Relaxed structures: Ba3Mg2As4

In Ba3Mg2As4, every Mg atom was replaced by Be, Ca or In. Each began in the structure of Ba3Mg2As4, and the atoms and the lattice relaxed within its symmetry.

Ba3Mg2As4 (C2/m), relaxed in LDA (SIESTA):
{"group": "C2/m", "cell": {"a": 16.855, "b": 4.511, "c": 7.202, "beta": 111.82}, "sites": [["As", "4i", 0.0104, 0.5, 0.6822], ["As", "4i", 0.2074, 0, 0.1886], ["Ba", "2a", 0, 0, 0], ["Ba", "4i", 0.1412, 0, 0.5691], ["Mg", "4i", 0.175, 0.5, 0.9762]]}

Ba3Be2As4 (C2/m), relaxed in PBEsol (our DFT code):
{"group": "C2/m", "cell": {"a": 16.46, "b": 4.303, "c": 7.151, "beta": 115.28}, "sites": [["As", "4i", 0.0172, 0.5, 0.6865], ["As", "4i", 0.2057, 0, 0.1277], ["Ba", "2a", 0, 0, 0], ["Ba", "4i", 0.1467, 0, 0.59], ["Be", "4i", 0.1704, 0.5, 0.9473]]}

Ba3Ca2As4 (C2/m), relaxed in PBEsol (our DFT code):
{"group": "C2/m", "cell": {"a": 17.091, "b": 4.898, "c": 7.096, "beta": 108.2}, "sites": [["As", "4i", 0.0042, 0.5, 0.6789], ["As", "4i", 0.2126, 0, 0.2041], ["Ba", "2a", 0, 0, 0], ["Ba", "4i", 0.1386, 0, 0.5634], ["Ca", "4i", 0.1685, 0.5, 0.0041]]}

Ba3In2As4 (C2/m), relaxed in r2SCAN (our DFT code) (doubtful):
{"group": "C2/m", "cell": {"a": 17.124, "b": 4.425, "c": 8.004, "beta": 109.8}, "sites": [["As", "4i", 0.0283, 0.5, 0.7175], ["As", "4i", 0.2152, 0, 0.1997], ["Ba", "2a", 0, 0, 0], ["Ba", "4i", 0.1257, 0, 0.5477], ["In", "4i", 0.1696, 0.5, 0.9818]]}

Ba3In2As4 (C2/m), relaxed in PBEsol (our DFT code):
{"group": "C2/m", "cell": {"a": 16.802, "b": 4.424, "c": 7.74, "beta": 109.36}, "sites": [["As", "4i", 0.0244, 0.5, 0.7027], ["As", "4i", 0.2153, 0, 0.2048], ["Ba", "2a", 0, 0, 0], ["Ba", "4i", 0.13, 0, 0.5515], ["In", "4i", 0.1677, 0.5, 0.9826]]}

Ba3In2As4 (C2/m), relaxed in LDA (SIESTA):
{"group": "C2/m", "cell": {"a": 16.657, "b": 4.408, "c": 7.708, "beta": 109.18}, "sites": [["As", "4i", 0.0236, 0.5, 0.7045], ["As", "4i", 0.2157, 0, 0.2071], ["Ba", "2a", 0, 0, 0], ["Ba", "4i", 0.13, 0, 0.5513], ["In", "4i", 0.1678, 0.5, 0.9846]]}
